Relaxed structures: amorphous SiO2/HfO2 with an oxide layer of 75% Ta and 25% W

Each slab has the added oxide between SiO2 below and HfO2 above. Learned potentials melted, quenched and relaxed it. DFT then relaxed only its middle, for up to 12 steps.

A slab (Hf24O117Si24Ta6W2), relaxed in r2SCAN:
173
Lattice="10.5 0 0 0 10.5 0 0 0 30" pbc="T T F"
O 0.204 5.249 5.22
O 2.096 7.242 5.354
O 9.776 2.42 5.475
O 7.091 1.838 5.621
O 10 7.893 5.576
O 7.37 8.236 5.559
O 4.869 7.239 5.69
O 8.949 10.359 5.684
Si 0.604 6.722 5.841
Si 8.625 1.405 6.107
Si 10.411 3.842 6.057
O 4.255 3.054 6.226
Si 3.409 7.758 6.198
Si 8.78 8.806 6.157
O 3.461 9.398 6.223
Si 6.324 7.329 6.411
Si 5.748 2.313 6.508
O 1.421 3.504 6.64
O 7.015 5.874 6.601
O 5.224 0.851 7.029
O 9.135 4.276 6.97
Si 2.862 2.906 7.147
O 2.651 1.291 7.216
Si 3.783 0.12 7.254
O 6.499 3.457 7.38
Si 7.624 4.631 7.424
O 0.657 6.54 7.458
O 3.221 7.095 7.677
O 8.755 1.414 7.75
O 8.639 8.682 7.806
O 6.136 8.044 7.875
Si 1.826 6.92 8.5
O 3.176 3.6 8.605
O 3.758 9.966 8.715
Si 7.291 8.768 8.765
O 7.843 4.937 8.988
O 7.026 10.352 9.013
Si 7.906 1.239 9.16
O 5.229 4.894 9.295
O 1.818 8.355 9.32
O 6.946 2.5 9.64
O 2.433 5.809 9.582
Si 3.624 4.688 9.66
Si 6.603 4.123 9.839
O 10.435 6.877 9.927
Si 3.004 9.282 9.948
O 7.473 7.872 10.091
O 9.014 1.042 10.315
O 4.194 8.491 10.757
O 2.311 10.372 10.922
O 3.696 4.066 11.162
O 9.179 3.346 11.534
O 6.349 4.294 11.474
W 10.493 7.058 11.608
Si 7.734 7.604 11.645
Si 9.372 1.712 11.749
O 8.454 6.063 11.82
O 4.648 6.245 12.037
O 9.177 8.337 11.992
O 0.416 1.368 12.058
Si 4.742 7.823 12.123
Si 4.857 4.648 12.151
O 0.258 5.338 12.189
O 1.549 7.779 12.176
Si 1.822 0.618 12.287
Si 9.258 4.664 12.412
O 6.376 8.064 12.391
O 2.949 1.657 12.787
O 8.36 1.254 12.881
O 3.831 8.427 13.315
O 1.64 9.978 13.443
Si 2.228 8.48 13.581
O 4.601 4.196 13.665
O 5.641 1.694 13.871
O 9.125 4.464 13.972
Ta 3.895 2.237 14.34
O 8.084 9.374 14.268
Ta 7.233 0.701 14.371
O 8.128 6.856 14.526
O 1.752 7.62 14.826
O 2.243 3.297 14.962
O 6.904 4.567 15.128
Si 8.319 5.336 15.101
O 5.62 6.997 15.08
O 5.871 9.779 15.166
W 6.975 8.29 15.275
O 3.543 0.817 15.449
O 7.859 1.448 15.79
Ta 5.252 5.174 15.832
O 4.423 3.403 16.248
O 3.402 5.698 16.263
O 9.075 5.394 16.49
Ta 2.47 3.661 16.74
Hf 2.024 7.077 16.754
O 7.61 8.373 16.9
O 1.201 5.079 17.083
O 2.25 9.061 17.134
Hf 3.988 10.269 17.125
O 1.461 2.118 17.267
O 5.946 5.595 17.445
O 5.133 8.782 17.567
O 5.282 1.099 17.854
O 0.395 7.384 18.014
Hf 10.027 5.458 18.22
O 2.941 3.27 18.806
Hf 6.662 8.683 18.832
O 7.789 0.112 18.943
O 8.469 4.26 18.927
O 2.819 7.201 18.852
O 0.281 0.193 18.963
O 2.855 0.199 18.966
O 8.184 6.939 19.032
O 6.24 3.294 19.058
O 0.321 3.595 19.12
Hf 1.422 8.906 19.07
Ta 1.203 1.915 19.186
Hf 6.664 5.316 19.295
Ta 6.288 1.502 19.376
O 5.655 7.243 19.766
O 5.459 10.021 19.957
O 4.892 5.086 20.327
Hf 9.124 0.069 20.428
O 10.212 5.596 20.389
O 10.289 8.741 20.387
Hf 3.776 6.859 20.501
O 10.148 1.846 20.603
Hf 3.661 3.614 20.597
Hf 9.296 3.726 20.641
Hf 3.799 0.128 20.74
O 4.826 1.882 20.684
Hf 9.078 7.19 20.81
O 2.274 1.828 20.942
O 7.652 1.767 20.945
O 2.659 8.817 20.91
O 7.773 8.871 20.986
O 2.524 5.295 21.05
O 7.719 5.318 21.108
O 0.563 0.082 22.62
O 5.811 0.081 22.622
O 0.562 3.58 22.618
O 5.811 3.581 22.623
O 0.561 7.086 22.619
O 5.812 7.08 22.619
O 3.09 0.085 22.815
O 8.34 0.078 22.82
O 3.09 3.584 22.817
O 8.338 3.577 22.817
O 3.089 7.086 22.812
O 8.339 7.082 22.818
Hf 1.976 1.834 23.103
Hf 7.224 1.828 23.106
Hf 1.976 5.335 23.1
Hf 7.225 5.329 23.105
Hf 1.973 8.835 23.101
Hf 7.225 8.83 23.106
Hf 4.559 0.082 24.206
Hf 9.813 0.08 24.208
Hf 4.561 3.583 24.208
Hf 9.812 3.579 24.204
Hf 4.559 7.083 24.203
Hf 9.812 7.083 24.206
O 0.607 1.834 24.576
O 3.414 1.835 24.632
O 5.856 1.83 24.58
O 8.665 1.831 24.633
O 0.608 5.335 24.573
O 3.416 5.335 24.627
O 5.858 5.335 24.579
O 8.667 5.329 24.628
O 0.603 8.835 24.576
O 3.409 8.835 24.631
O 5.85 8.83 24.574
O 8.661 8.831 24.639

A slab (Hf24O117Si24Ta6W2), relaxed in r2SCAN:
173
Lattice="10.5 0 0 0 10.5 0 0 0 30" pbc="T T F"
O 5.003 0.852 5.249
O 7.592 0.254 5.259
O 8.409 8.034 5.264
O 2.281 0.068 5.535
O 10.147 10.115 5.485
O 7.334 5.437 5.636
O 4.732 4.597 5.699
O 6.743 2.852 5.804
Si 8.635 9.6 5.786
Si 6.46 1.243 5.919
Si 3.574 0.929 6.047
O 3.147 2.494 6.002
O 2.041 4.934 5.972
O 9.927 5.965 6.069
Si 8.407 6.592 6.094
Si 6.264 4.363 6.254
Si 3.355 4.049 6.387
Si 0.918 10.482 6.433
Si 0.693 5.272 6.84
O 0.814 1.424 7.156
O 8.428 9.501 7.396
O 3.861 0.274 7.523
O 6.341 0.931 7.512
O 0.218 3.897 7.505
O 7.872 6.981 7.587
O 0.94 9.397 7.637
O 5.873 8.886 7.702
O 6.105 4.55 7.886
O 3.555 4.084 8.013
O 1.153 6.205 8.068
Si 7.405 8.448 8.091
Si 0.314 2.493 8.246
Si 5.293 10.36 8.164
O 9.287 2.164 8.639
Si 4.897 4.13 8.926
Si 0.679 9.321 9.217
O 1.279 2.528 9.553
O 5.412 2.737 9.558
Si 0.686 6.352 9.608
O 5.314 0.192 9.746
O 0.182 7.879 9.738
O 7.492 8.552 9.709
O 10.01 10.342 9.662
O 2.124 9.681 9.843
Si 9.167 1.188 9.933
O 9.938 5.406 10.09
O 7.622 1.033 10.201
O 4.506 5.081 10.176
Si 6.072 1.506 10.375
O 1.988 6.014 10.476
Si 1.039 2.197 11.131
Si 3.46 5.901 11.109
O 9.946 1.841 11.236
O 7.813 6.541 11.293
O 4.11 7.343 11.295
Si 7.532 8.131 11.271
Si 8.931 5.385 11.375
Si 2.458 10.014 11.384
O 8.106 3.977 11.56
O 2.001 1.039 11.653
O 4.019 9.916 11.777
O 6.127 1.987 11.93
O 1.424 3.431 12.075
O 6.217 8.512 12.147
O 8.698 8.925 12.098
Si 4.6 8.495 12.33
O 1.66 8.995 12.324
O 3.228 5.223 12.582
O 9.861 5.653 12.683
Ta 7.515 2.871 13.011
Si 2.277 4.103 13.264
O 8.185 1.103 13.509
O 3.958 8.293 13.789
Ta 8.831 9.845 13.753
O 6.248 4.012 13.875
O 9.083 3.526 13.986
O 3.356 3.175 14.104
Si 10.012 4.852 14.088
O 1.128 4.596 14.319
Hf 2.052 8.87 14.265
O 0.048 9.725 14.263
O 7.929 9.023 15.119
O 5.841 1.87 15.227
Ta 4.871 3.6 15.151
O 9.405 5.765 15.282
O 1.705 7.197 15.33
O 2.459 10.345 15.447
O 4.037 5.181 15.852
O 5.638 9.753 16.338
O 7.119 4.249 16.499
Ta 2.761 6.439 16.622
O 7.596 6.981 16.658
W 8.43 5.324 16.867
Ta 5.777 1.074 16.951
O 4.587 2.946 16.997
O 3.879 7.78 17.029
Ta 7.169 8.841 16.977
O 7.676 0.354 17.112
Hf 1.731 0.116 17.219
O 0.199 1.474 17.187
O 9.915 4.22 17.251
O 0.202 9.456 17.456
O 4.015 0.546 17.785
O 1.84 6.635 18.247
Hf 9.418 0.178 18.391
O 2.272 4.075 18.445
Hf 0.413 3.03 18.487
O 5.974 8.289 18.464
O 6.335 1.929 18.59
O 8.368 5.666 18.704
O 8.203 9.022 18.683
O 1.978 1.465 18.902
Hf 4.241 3.679 18.859
O 2.485 9.306 18.95
O 4.242 5.788 19.062
Hf 4.098 7.911 19.116
O 9.145 2.123 19.251
W 3.522 0.566 19.664
O 0.214 4.451 20.038
Hf 1.853 5.619 20.017
O 5.909 4.043 20.088
O 4.874 9.856 20.064
O 10.274 10.145 20.116
O 4.269 2.083 20.163
Hf 7.374 2.321 20.262
Hf 6.893 8.922 20.346
O 0.265 7.045 20.448
Hf 9.155 5.732 20.491
Hf 1.128 8.903 20.561
O 5.434 7.442 20.735
O 7.549 0.366 20.853
O 3.276 4.392 20.928
O 2.818 7.358 20.872
Hf 5.089 5.552 21.043
O 2.473 0.12 21.084
O 8.227 4 21.092
O 8.064 7.398 21.053
O 1.405 2.145 22.651
O 6.654 2.148 22.663
O 1.402 5.649 22.656
O 6.65 5.651 22.668
O 1.401 9.14 22.651
O 6.648 9.144 22.664
O 3.933 5.644 22.849
O 3.934 2.144 22.853
O 9.181 2.146 22.857
O 9.179 5.646 22.856
O 3.93 9.142 22.858
O 9.177 9.142 22.86
Hf 2.82 0.393 23.135
Hf 8.069 0.394 23.146
Hf 2.818 3.894 23.134
Hf 8.066 3.895 23.149
Hf 2.815 7.392 23.137
Hf 8.063 7.394 23.151
Hf 0.159 2.142 24.24
Hf 5.404 2.143 24.246
Hf 0.153 5.643 24.242
Hf 5.398 5.643 24.25
Hf 0.157 9.14 24.241
Hf 5.402 9.142 24.25
O 1.452 0.39 24.605
O 6.699 0.396 24.617
O 1.452 3.889 24.609
O 6.698 3.891 24.624
O 1.452 7.396 24.616
O 6.698 7.398 24.629
O 4.257 0.395 24.669
O 9.512 0.394 24.669
O 4.255 3.896 24.666
O 9.511 3.896 24.671
O 4.255 7.39 24.669
O 9.509 7.391 24.673

A slab (Hf24O117Si24Ta6W2), relaxed in r2SCAN:
173
Lattice="10.5 0 0 0 10.5 0 0 0 30" pbc="T T F"
O 1.678 7.81 5.118
O 2.26 10.498 5.35
O 1.025 2.388 5.56
O 1.518 5.007 5.615
O 9.948 6.637 5.583
O 4.038 8.484 5.77
O 7.526 5.428 5.889
Si 1.042 6.544 5.899
Si 2.509 8.99 5.876
Si 2.102 1.363 6.226
O 3.497 2.172 6.215
O 5.747 3.474 6.29
Si 0.705 3.779 6.335
O 9.637 4.157 6.309
O 5.216 6.1 6.25
O 5.687 0.768 6.375
Si 9.001 5.64 6.437
Si 6.244 4.941 6.736
Si 4.978 2.168 6.83
Si 4.938 7.596 6.778
O 6.199 8.6 7.05
O 2.074 9.091 7.428
O 1.365 6.654 7.498
Si 6.011 10.142 7.517
O 1.629 1.094 7.774
O 0.963 3.523 7.937
O 8.922 6.267 7.929
O 4.189 7.248 8.146
O 7.383 0.137 8.185
O 9.574 1.588 8.234
O 6.573 4.87 8.343
Si 1.471 7.997 8.424
O 4.911 2.234 8.473
O 4.709 10.22 8.542
Si 0.591 2.062 8.577
O 10.448 8.305 8.851
Si 8.236 1.189 9.053
O 9.003 4.121 9.221
Si 9.644 6.888 9.243
O 7.266 2.445 9.313
Si 4.672 1.013 9.496
Si 7.421 4.04 9.466
Si 3.864 7.41 9.753
O 2.298 7.794 9.767
O 0.155 5.762 9.971
O 0.564 2.725 10.112
O 8.44 7.287 10.246
O 3.355 1.371 10.349
Si 10.233 4.178 10.267
O 8.738 0.481 10.429
O 5.845 0.753 10.576
O 4.585 8.595 10.582
O 4.072 6.074 10.654
O 7.131 4.518 11.004
O 3.181 3.84 11.383
Si 3.37 2.292 11.694
O 9.615 4.068 11.768
Si 7.982 7.535 11.781
Si 8.608 0.091 11.983
Si 3.582 5.3 11.999
O 6.404 7.582 12.002
Si 5.065 8.455 12.135
Si 5.822 0.826 12.188
O 8.514 8.998 12.225
Si 8.189 4.674 12.273
O 2.086 1.75 12.49
O 4.748 1.995 12.548
O 7.379 0.965 12.638
O 8.441 6.239 12.637
O 9.928 0.507 12.803
O 1.927 9.244 12.8
O 5.303 9.926 12.77
O 2.379 5.885 12.924
O 4.054 7.721 13.103
O 4.712 4.939 13.173
Ta 1.222 0.34 13.296
O 7.657 3.875 13.587
W 2.327 7.669 14.102
O 0.63 7.506 14.256
O 9.98 2.755 14.436
Ta 3.776 4.844 14.836
O 2.554 3.473 14.855
O 1.597 0.769 15.034
Ta 8.27 2.931 15.137
O 2.762 8.932 15.309
O 2.98 6.39 15.439
O 6.924 1.596 15.55
Hf 0.948 2.772 15.818
O 4.834 4.403 16.291
O 8.265 4.24 16.422
O 9.377 1.752 16.642
O 0.454 4.52 16.598
O 4.596 0.07 16.681
O 0.412 9.754 16.75
O 7.916 9.845 16.875
Hf 2.507 10.2 16.951
Ta 6.245 0.684 17.099
O 1.63 1.679 17.334
O 8.709 6.822 17.391
Ta 9.63 0.146 17.578
Ta 9.536 5.126 17.729
O 5.67 7.875 17.937
O 2.365 8.485 17.93
O 5.89 2.27 18.008
Hf 7.73 8.27 18.247
Hf 4.854 3.924 18.269
O 3.048 3.463 18.887
O 6.092 5.437 18.879
O 6.775 10.492 18.917
O 2.938 0.448 19.021
O 0.115 3.581 19.028
O 0.3 6.18 19.008
O 9.311 9.151 19.124
O 10.402 0.855 19.215
O 8.512 4.726 19.228
O 3.595 5.953 19.183
Hf 1.956 7.264 19.349
Hf 1.555 2.161 19.387
W 5.307 7.097 19.547
O 6.943 7.683 20.103
O 4.031 8.293 20.175
O 5.066 3.665 20.401
Hf 6.838 0.995 20.639
O 7.518 2.784 20.588
Hf 10.458 4.821 20.64
O 1.448 8.759 20.599
Hf 7.017 4.66 20.701
Hf 3.235 10.074 20.744
Hf 3.298 4.541 20.821
Hf 10.343 10.01 20.752
O 1.622 3.437 21.043
O 4.946 0.633 21.238
O 1.533 0.748 21.217
O 1.688 5.985 21.184
O 8.611 0.409 21.305
O 5.191 6.04 21.258
O 8.702 5.693 21.379
O 3.351 4.681 22.922
O 6.853 4.681 22.924
O 10.354 4.683 22.926
O 3.353 9.931 22.911
O 6.85 9.934 22.912
O 10.353 9.936 22.91
O 3.352 1.957 23.106
O 6.852 1.958 23.11
O 10.352 1.962 23.107
O 3.353 7.205 23.117
O 6.853 7.206 23.115
O 10.353 7.208 23.106
Hf 1.601 0.843 23.393
Hf 5.101 0.841 23.392
Hf 8.602 0.844 23.392
Hf 1.602 6.091 23.406
Hf 5.102 6.091 23.407
Hf 8.603 6.09 23.408
Hf 3.352 3.423 24.502
Hf 6.852 3.423 24.504
Hf 10.353 3.424 24.506
Hf 3.353 8.68 24.498
Hf 6.854 8.68 24.498
Hf 10.353 8.678 24.493
O 1.602 2.274 24.924
O 5.101 2.275 24.922
O 8.602 2.274 24.926
O 1.603 4.717 24.878
O 5.101 4.716 24.877
O 8.601 4.716 24.88
O 1.598 7.529 24.928
O 5.103 7.53 24.931
O 8.606 7.53 24.928
O 1.601 9.969 24.864
O 5.1 9.97 24.865
O 8.599 9.969 24.861

A slab (Hf24O117Si24Ta6W2), relaxed in r2SCAN:
173
Lattice="10.5 0 0 0 10.5 0 0 0 30" pbc="T T F"
O 0.426 2.668 5.219
O 3.056 2.138 5.341
O 5.72 2.302 5.284
O 8.345 2.953 5.371
O 6.562 4.777 5.849
Si 6.883 3.196 5.979
Si 4.426 1.811 6.132
Si 9.728 3.36 6.079
Si 1.737 2.535 6.175
O 10.031 4.957 6.204
O 4.343 6.039 6.174
O 3.531 8.483 6.252
O 1.696 6.511 6.353
O 4.562 0.267 6.508
Si 3.181 6.99 6.754
O 1.871 3.975 6.943
Si 5.746 5.693 6.898
Si 0.891 5.282 7.044
O 1.403 1.349 7.251
O 6.633 6.939 7.386
Si 4.098 9.515 7.375
O 4.299 2.592 7.555
O 6.863 2.815 7.574
O 9.836 2.84 7.634
O 9.449 0.381 8.108
Si 0.095 1.511 8.206
O 5.412 4.876 8.26
O 5.341 8.984 8.264
Si 5.512 3.273 8.374
O 3.284 7.019 8.388
O 7.892 8.933 8.436
O 2.936 9.624 8.526
O 0.522 5.616 8.583
Si 6.588 8.017 8.59
Si 8.541 10.183 9.252
Si 2.78 8.224 9.38
O 0.66 1.496 9.733
O 1.249 7.881 9.784
O 7.465 0.757 9.861
O 5.475 2.826 9.873
Si 0.753 6.341 9.993
O 6.262 7.588 10.152
O 9.343 9.636 10.575
O 3.223 1.575 10.672
O 3.677 8.142 10.716
O 5.437 10.027 10.713
O 1.964 5.591 10.793
O 9.844 6.287 10.756
Si 1.628 1.667 11.012
Si 4.518 2.462 11.102
Si 5.212 8.484 11.073
Si 6.575 0.55 11.223
O 1.357 3.172 11.546
O 3.918 3.863 11.663
Si 2.392 4.39 11.761
O 8.355 2.525 11.898
O 5.634 1.667 11.979
Si 8.836 9.409 12.114
O 1.362 0.634 12.226
Si 9.134 6.406 12.211
O 8.44 7.857 12.327
O 7.523 10.338 12.326
O 8.08 5.2 12.452
O 5.4 8.401 12.677
O 9.928 9.791 13.242
W 8.127 3.469 13.288
O 2.225 4.853 13.305
O 10.301 6.254 13.309
Si 0.76 0.105 13.636
O 6.218 3.735 13.753
O 9.842 3.853 13.919
Si 5.358 8.798 14.236
Ta 0.79 5.025 14.431
O 1.766 9.632 14.471
O 8.023 2.113 14.592
O 0.485 1.317 14.681
O 6.873 9.094 14.82
O 4.323 9.956 14.793
O 4.825 7.457 14.939
O 7.469 5.45 15.256
O 1.254 6.67 15.282
W 6.002 4.532 15.419
O 4.273 5.162 15.407
Si 2.909 9.788 15.635
O 1.408 3.661 15.751
Ta 0.629 2.084 16.431
O 9.309 8.381 16.448
O 6.286 3.117 16.523
Hf 7.968 1.974 16.555
Ta 4.276 6.816 16.631
O 2.946 8.435 16.563
Ta 7.429 9.059 16.63
O 2.463 0.525 16.662
O 9.596 3.105 16.755
Ta 0.323 7.315 16.763
O 6.706 0.306 16.938
O 9.589 0.616 16.949
O 9.903 5.795 17.024
O 5.787 5.654 17.18
O 5.996 8.131 17.16
O 2.669 5.901 17.315
O 1.04 1.917 18.404
O 0.753 7.257 18.633
O 4.465 1.702 18.732
O 7.99 9.566 18.736
O 7.859 1.691 18.751
O 7.936 6.888 18.832
O 4.347 6.972 18.773
O 4.392 9.724 18.841
Hf 2.727 0.482 18.875
O 7.916 4.41 18.906
O 0.917 9.859 18.897
Hf 9.652 0.419 18.99
O 4.311 4.497 19.046
O 1.009 4.67 19.037
Hf 6.092 0.483 19.066
Hf 6.238 5.699 19.146
Hf 9.588 5.671 19.141
Ta 2.75 5.643 19.2
Hf 0.94 3.075 20.322
Hf 7.928 8.252 20.35
Hf 4.405 8.359 20.323
O 2.602 1.854 20.432
O 9.758 1.889 20.399
Hf 4.413 2.972 20.368
Hf 7.918 3.022 20.36
Hf 0.884 8.416 20.355
O 2.581 7.091 20.489
O 6.17 1.864 20.591
O 9.705 7.124 20.606
O 6.128 7.169 20.575
O 6.183 9.679 20.725
O 6.179 4.378 20.8
O 9.653 4.374 20.803
O 2.671 9.644 20.756
O 9.621 9.664 20.761
O 2.663 4.369 20.855
O 7.919 3.249 22.474
O 0.909 3.251 22.473
O 4.412 3.251 22.47
O 0.909 8.502 22.463
O 4.411 8.503 22.463
O 7.915 8.498 22.465
O 0.909 0.529 22.657
O 4.413 0.529 22.659
O 7.912 0.526 22.654
O 0.907 5.776 22.665
O 4.409 5.775 22.666
O 7.912 5.775 22.666
Hf 2.659 9.915 22.943
Hf 6.161 9.912 22.947
Hf 9.661 9.909 22.943
Hf 2.657 4.662 22.956
Hf 6.16 4.663 22.957
Hf 9.659 4.658 22.96
Hf 0.908 7.25 24.049
Hf 4.408 7.251 24.05
Hf 0.909 1.994 24.053
Hf 4.412 1.998 24.052
Hf 7.913 1.991 24.052
Hf 7.91 7.248 24.052
O 2.662 3.289 24.427
O 6.159 3.289 24.427
O 9.661 3.286 24.435
O 2.657 8.542 24.416
O 6.156 8.543 24.422
O 9.66 8.541 24.421
O 2.66 0.847 24.472
O 6.165 0.847 24.475
O 9.659 0.842 24.473
O 2.657 6.101 24.48
O 6.16 6.103 24.479
O 9.658 6.099 24.483

A slab (Hf24O117Si24Ta6W2), relaxed in r2SCAN:
173
Lattice="10.5 0 0 0 10.5 0 0 0 30" pbc="T T F"
O 8.34 2.939 5.234
O 9.342 5.638 5.473
O 2.795 9.296 5.664
O 4.373 0.968 5.822
O 0.444 3.66 5.832
O 0.24 7.899 5.798
Si 9.357 4.074 5.92
O 2.63 5.498 5.938
O 7.881 7.636 6.194
O 5.598 9.187 6.244
Si 9.432 7.019 6.341
O 2.979 3.093 6.439
O 5.832 3.13 6.362
Si 4.148 9.952 6.369
O 5.072 6.774 6.532
Si 1.552 8.604 6.537
Si 7.42 2.819 6.642
Si 1.805 4.212 6.564
Si 4.413 2.364 6.67
Si 6.339 7.835 6.808
Si 3.541 6.37 6.987
O 8.438 3.956 7.318
O 2.469 7.542 7.401
O 0.802 9.751 7.4
O 7.462 1.465 7.575
O 9.897 6.681 7.881
O 1.189 4.68 8.021
O 3.784 10.035 7.962
O 4.423 2.023 8.259
O 3.766 5.393 8.261
O 6.7 7.83 8.386
Si 0.62 0.262 8.64
O 9.77 1.144 8.626
O 1.883 1.278 8.64
Si 3.447 0.871 8.823
Si 0.252 5.694 8.882
Si 8.202 1.289 9.03
O 9.652 4.88 9.721
Si 3.175 5.848 9.713
O 1.576 6.37 9.72
Si 6.097 7.154 9.84
O 7.129 5.894 9.929
O 4.465 6.855 9.969
O 8.036 2.55 10.062
O 7.734 0.21 10.168
O 0.677 10.252 10.202
O 3.867 0.654 10.373
O 3.113 4.556 10.736
Si 8.491 5.49 10.693
Si 8.047 1.433 11.294
O 6.26 7.892 11.287
O 9.368 6.721 11.362
Si 0.477 0.574 11.628
O 1.45 1.949 11.742
O 9.529 1.237 11.847
Si 4.196 0.55 11.96
O 8.086 4.572 11.963
Ta 2.084 3.721 12.09
O 0.594 4.787 12.116
O 3.673 8.028 12.329
O 5.394 10.019 12.316
O 7.052 1.716 12.452
Si 5.266 8.4 12.494
O 4.529 2.015 12.61
Si 10.352 6.234 12.574
O 2.926 0.003 12.744
O 0.56 9.871 12.695
O 1.056 7.224 12.864
Ta 2.095 8.812 13.145
Si 5.923 2.28 13.465
O 6.142 3.874 13.624
O 2.884 4.269 13.624
O 9.414 5.898 13.83
Ta 7.88 4.683 13.866
O 5.639 7.823 13.976
O 8.808 3.218 14.494
O 6.161 1.513 14.838
O 10.498 1.194 14.942
O 1.066 3.657 14.967
O 2.331 8.812 14.951
O 3.997 5.669 15.178
O 7.097 5.898 15.197
Si 2.559 4.595 15.294
Ta 5.319 6.79 15.648
W 10.214 2.681 15.714
O 1.717 5.748 16.087
O 3.241 3.366 16.176
O 9.552 7.965 16.178
O 7.966 10.319 16.21
O 2.57 0.663 16.383
O 6.976 3.443 16.493
O 4.223 8.138 16.647
Ta 6.975 1.587 16.658
O 9.616 4.771 16.675
Ta 2.659 9.304 16.808
Si 2.576 2.156 17.027
O 6.657 8.106 17.051
W 8.336 8.818 17.134
O 5.333 0.884 17.203
O 9.141 2.001 17.162
Hf 7.719 5.199 17.174
O 0.985 2.488 17.273
Hf 0.285 6.386 17.315
O 5.63 5.851 17.353
O 1.306 8.337 17.484
O 8.709 6.761 18.296
O 3.22 2.092 18.496
O 3.533 9.683 18.608
O 8.882 9.666 18.629
O 7.165 1.674 18.666
Hf 4.99 8.087 18.698
O 3.698 6.493 18.909
Hf 10.286 1.666 19.012
O 7.285 4.523 18.95
O 0.984 5.849 19.035
Hf 5.147 1.031 19.212
O 1.036 0.267 19.264
Hf 5.192 5.085 19.425
O 6.1 9.633 19.397
O 5.139 3.052 19.634
O 6.181 6.908 19.761
O 0.889 2.951 19.976
Hf 2.763 2.864 20.356
Hf 7.991 6.252 20.367
Hf 2.273 6.578 20.353
Hf 2.322 9.72 20.407
Hf 7.777 10.084 20.42
Hf 7.205 3.039 20.512
O 1.166 8.191 20.587
O 9.071 1.235 20.657
O 3.581 1.031 20.826
O 3.446 4.733 20.755
O 3.772 8.216 20.762
O 6.408 1.14 20.934
O 8.925 4.542 20.892
O 8.581 8.188 20.877
O 6.28 4.771 21.108
O 2.531 2.91 22.507
O 7.783 2.91 22.497
O 2.533 6.409 22.509
O 7.784 6.41 22.497
O 2.531 9.912 22.508
O 7.782 9.911 22.498
O 5.057 2.905 22.703
O 10.31 2.907 22.698
O 5.058 6.405 22.701
O 10.311 6.407 22.696
O 5.057 9.906 22.703
O 10.309 9.905 22.699
Hf 3.944 1.156 22.995
Hf 9.196 1.156 22.983
Hf 3.944 4.655 22.994
Hf 9.196 4.656 22.982
Hf 3.946 8.155 22.993
Hf 9.197 8.155 22.982
Hf 1.279 2.905 24.09
Hf 6.533 2.905 24.084
Hf 1.279 6.405 24.09
Hf 6.533 6.404 24.084
Hf 1.279 9.905 24.09
Hf 6.533 9.904 24.085
O 0.133 1.156 24.51
O 2.574 1.159 24.467
O 5.387 1.155 24.516
O 7.826 1.158 24.455
O 0.132 4.657 24.512
O 2.574 4.656 24.466
O 5.386 4.655 24.515
O 7.826 4.658 24.453
O 0.132 8.154 24.512
O 2.574 8.158 24.464
O 5.386 8.155 24.515
O 7.825 8.157 24.452
